Relaxed structures from a DFT study of CH4 adsorbed on Si-terminated ZrSi2(021) (axes c < a < b)

They can include metastable forms and reference structures, such as a clean host or a free molecule. Learned potentials proposed many of the starting structures, and made any amorphous part.

A slab (CH4Si36Zr18), relaxed in rev-vdW-DF2 with the first 30 atoms held:
59
Lattice="9.9472 0 0 -3.7619 9.2084 0 0 0 27.5" pbc="T T F"
Si 2.498 0.55 6
Si 4.559 3.619 6
Si 6.621 6.689 6
Si 7.399 1.712 6.352
Si -0.487 4.781 6.352
Si 1.575 7.851 6.352
Zr 9.669 0.187 7.045
Zr 1.783 3.256 7.045
Zr 3.845 6.326 7.045
Zr 4.782 1.242 7.301
Zr 6.844 4.311 7.301
Zr -1.041 7.381 7.301
Si -0.833 2.787 7.993
Si 1.229 5.856 7.993
Si 3.291 8.926 7.993
Si 2.007 0.879 8.345
Si 4.068 3.949 8.345
Si 6.13 7.018 8.345
Si 5.917 2.707 9.291
Si -1.969 5.777 9.291
Si 0.093 8.846 9.291
Si 8.756 0.8 9.642
Si 0.871 3.869 9.642
Si 2.932 6.939 9.642
Zr 3.141 2.345 10.335
Zr 5.202 5.414 10.335
Zr -2.683 8.484 10.335
Zr 6.14 0.33 10.591
Zr 8.202 3.4 10.591
Zr 0.316 6.469 10.591
Si 0.514 1.881 11.28
Si 2.576 4.951 11.279
Si 4.638 8.021 11.28
Si 5.394 3.058 11.665
Si -2.492 6.129 11.665
Si -0.431 9.198 11.666
Si 7.222 1.83 12.595
Si -0.663 4.899 12.594
Si 1.399 7.97 12.594
Si 2.259 2.938 13
Si 4.319 6.006 12.999
Si -3.563 9.075 13.006
Zr 4.559 1.392 13.642
Zr 6.621 4.462 13.642
Zr -1.263 7.53 13.642
Zr -0.394 2.491 13.87
Zr 1.667 5.562 13.872
Zr 3.73 8.631 13.87
Si 1.818 1.014 14.527
Si 3.876 4.078 14.527
Si 5.933 7.141 14.525
Si 7.026 1.962 14.934
Si -0.86 5.031 14.932
Si 1.203 8.101 14.933
H -1.543 8.534 17.448
H -2.588 7.089 17.6
H -0.831 6.963 17.932
C -1.714 7.609 18.013
H -1.895 7.852 19.067

A slab (CH4Si36Zr18), relaxed in rev-vdW-DF2 with the first 30 atoms held:
59
Lattice="9.9472 0 0 -3.7619 9.2084 0 0 0 27.5" pbc="T T F"
Si 2.498 0.55 6
Si 4.559 3.619 6
Si 6.621 6.689 6
Si 7.399 1.712 6.352
Si -0.487 4.781 6.352
Si 1.575 7.851 6.352
Zr 9.669 0.187 7.045
Zr 1.783 3.256 7.045
Zr 3.845 6.326 7.045
Zr 4.782 1.242 7.301
Zr 6.844 4.311 7.301
Zr -1.041 7.381 7.301
Si -0.833 2.787 7.993
Si 1.229 5.856 7.993
Si 3.291 8.926 7.993
Si 2.007 0.879 8.345
Si 4.068 3.949 8.345
Si 6.13 7.018 8.345
Si 5.917 2.707 9.291
Si -1.969 5.777 9.291
Si 0.093 8.846 9.291
Si 8.756 0.8 9.642
Si 0.871 3.869 9.642
Si 2.932 6.939 9.642
Zr 3.141 2.345 10.335
Zr 5.202 5.414 10.335
Zr -2.683 8.484 10.335
Zr 6.14 0.33 10.591
Zr 8.202 3.4 10.591
Zr 0.316 6.469 10.591
Si 0.514 1.881 11.28
Si 2.576 4.951 11.28
Si 4.638 8.021 11.28
Si 5.394 3.058 11.665
Si -2.492 6.128 11.666
Si -0.431 9.198 11.666
Si 7.222 1.83 12.595
Si -0.663 4.899 12.594
Si 1.399 7.969 12.594
Si 2.259 2.937 13.001
Si 4.321 6.006 13.001
Si -3.563 9.075 13.005
Zr 4.559 1.391 13.642
Zr 6.621 4.462 13.642
Zr -1.263 7.53 13.642
Zr -0.394 2.491 13.871
Zr 1.667 5.561 13.872
Zr 3.73 8.631 13.87
Si 1.818 1.012 14.528
Si 3.877 4.078 14.527
Si 5.935 7.142 14.528
Si 7.026 1.962 14.933
Si -0.86 5.031 14.931
Si 1.203 8.101 14.932
H -2.322 7.067 17.58
H -1.386 8.591 17.55
H -0.57 7.048 17.959
C -1.501 7.621 18.052
H -1.729 7.782 19.112

A slab (CH4Si36Zr18), relaxed in rev-vdW-DF2 with the first 30 atoms held:
59
Lattice="9.9472 0 0 -3.7619 9.2084 0 0 0 27.5" pbc="T T F"
Si 2.498 0.55 6
Si 4.559 3.619 6
Si 6.621 6.689 6
Si 7.399 1.712 6.352
Si -0.487 4.781 6.352
Si 1.575 7.851 6.352
Zr 9.669 0.187 7.045
Zr 1.783 3.256 7.045
Zr 3.845 6.326 7.045
Zr 4.782 1.242 7.301
Zr 6.844 4.311 7.301
Zr -1.041 7.381 7.301
Si -0.833 2.787 7.993
Si 1.229 5.856 7.993
Si 3.291 8.926 7.993
Si 2.007 0.879 8.345
Si 4.068 3.949 8.345
Si 6.13 7.018 8.345
Si 5.917 2.707 9.291
Si -1.969 5.777 9.291
Si 0.093 8.846 9.291
Si 8.756 0.8 9.642
Si 0.871 3.869 9.642
Si 2.932 6.939 9.642
Zr 3.141 2.345 10.335
Zr 5.202 5.414 10.335
Zr -2.683 8.484 10.335
Zr 6.14 0.33 10.591
Zr 8.202 3.4 10.591
Zr 0.316 6.469 10.591
Si 0.514 1.881 11.28
Si 2.576 4.951 11.279
Si 4.638 8.021 11.28
Si 5.394 3.058 11.665
Si -2.492 6.129 11.665
Si -0.431 9.198 11.666
Si 7.222 1.83 12.595
Si -0.663 4.899 12.594
Si 1.399 7.97 12.594
Si 2.259 2.938 13
Si 4.319 6.006 12.999
Si -3.563 9.075 13.006
Zr 4.559 1.392 13.642
Zr 6.621 4.462 13.642
Zr -1.263 7.53 13.642
Zr -0.394 2.491 13.87
Zr 1.667 5.562 13.872
Zr 3.73 8.631 13.87
Si 1.818 1.014 14.527
Si 3.876 4.078 14.527
Si 5.933 7.141 14.526
Si 7.026 1.962 14.934
Si -0.86 5.031 14.932
Si 1.202 8.102 14.933
H -1.644 8.707 17.545
H -2.633 7.219 17.64
H -0.853 7.124 17.827
C -1.745 7.729 18.033
H -1.85 7.869 19.116

A slab (CH4Si36Zr18), relaxed in rev-vdW-DF2 with the first 30 atoms held:
59
Lattice="9.9472 0 0 -3.7619 9.2084 0 0 0 27.5" pbc="T T F"
Si 2.498 0.55 6
Si 4.559 3.619 6
Si 6.621 6.689 6
Si 7.399 1.712 6.352
Si -0.487 4.781 6.352
Si 1.575 7.851 6.352
Zr 9.669 0.187 7.045
Zr 1.783 3.256 7.045
Zr 3.845 6.326 7.045
Zr 4.782 1.242 7.301
Zr 6.844 4.311 7.301
Zr -1.041 7.381 7.301
Si -0.833 2.787 7.993
Si 1.229 5.856 7.993
Si 3.291 8.926 7.993
Si 2.007 0.879 8.345
Si 4.068 3.949 8.345
Si 6.13 7.018 8.345
Si 5.917 2.707 9.291
Si -1.969 5.777 9.291
Si 0.093 8.846 9.291
Si 8.756 0.8 9.642
Si 0.871 3.869 9.642
Si 2.932 6.939 9.642
Zr 3.141 2.345 10.335
Zr 5.202 5.414 10.335
Zr -2.683 8.484 10.335
Zr 6.14 0.33 10.591
Zr 8.202 3.4 10.591
Zr 0.316 6.469 10.591
Si 0.514 1.881 11.28
Si 2.576 4.951 11.28
Si 4.638 8.021 11.28
Si 5.394 3.059 11.665
Si -2.492 6.129 11.666
Si -0.431 9.198 11.666
Si 7.222 1.83 12.595
Si -0.663 4.899 12.594
Si 1.399 7.97 12.594
Si 2.259 2.938 13
Si 4.32 6.006 13
Si -3.563 9.075 13.006
Zr 4.559 1.392 13.642
Zr 6.621 4.462 13.642
Zr -1.263 7.53 13.642
Zr -0.394 2.491 13.87
Zr 1.667 5.562 13.871
Zr 3.73 8.631 13.87
Si 1.818 1.014 14.527
Si 3.876 4.078 14.527
Si 5.934 7.142 14.527
Si 7.025 1.963 14.933
Si -0.86 5.031 14.932
Si 1.202 8.102 14.932
H -2.314 7.178 17.517
H -1.401 8.717 17.554
H -0.578 7.178 17.965
C -1.521 7.736 18.032
H -1.793 7.872 19.085

A slab (CH4Si36Zr18), relaxed in rev-vdW-DF2 with the first 30 atoms held:
59
Lattice="9.9472 0 0 -3.7619 9.2084 0 0 0 27.5" pbc="T T F"
Si 2.498 0.55 6
Si 4.559 3.619 6
Si 6.621 6.689 6
Si 7.399 1.712 6.352
Si -0.487 4.781 6.352
Si 1.575 7.851 6.352
Zr 9.669 0.187 7.045
Zr 1.783 3.256 7.045
Zr 3.845 6.326 7.045
Zr 4.782 1.242 7.301
Zr 6.844 4.311 7.301
Zr -1.041 7.381 7.301
Si -0.833 2.787 7.993
Si 1.229 5.856 7.993
Si 3.291 8.926 7.993
Si 2.007 0.879 8.345
Si 4.068 3.949 8.345
Si 6.13 7.018 8.345
Si 5.917 2.707 9.291
Si -1.969 5.777 9.291
Si 0.093 8.846 9.291
Si 8.756 0.8 9.642
Si 0.871 3.869 9.642
Si 2.932 6.939 9.642
Zr 3.141 2.345 10.335
Zr 5.202 5.414 10.335
Zr -2.683 8.484 10.335
Zr 6.14 0.33 10.591
Zr 8.202 3.4 10.591
Zr 0.316 6.469 10.591
Si 0.514 1.881 11.28
Si 2.576 4.951 11.28
Si 4.638 8.021 11.28
Si 5.394 3.058 11.665
Si -2.492 6.129 11.666
Si -0.431 9.198 11.666
Si 7.222 1.83 12.595
Si -0.663 4.899 12.594
Si 1.399 7.97 12.593
Si 2.259 2.938 13
Si 4.321 6.006 13.001
Si -3.563 9.075 13.006
Zr 4.559 1.392 13.642
Zr 6.622 4.462 13.642
Zr -1.263 7.53 13.642
Zr -0.394 2.491 13.871
Zr 1.668 5.562 13.871
Zr 3.73 8.631 13.871
Si 1.819 1.014 14.527
Si 3.876 4.077 14.527
Si 5.935 7.143 14.528
Si 7.026 1.963 14.933
Si -0.859 5.031 14.932
Si 1.203 8.101 14.931
H -2.232 7.401 17.474
H -1.185 8.842 17.646
H -0.511 7.206 17.933
C -1.4 7.84 18.039
H -1.674 7.913 19.098
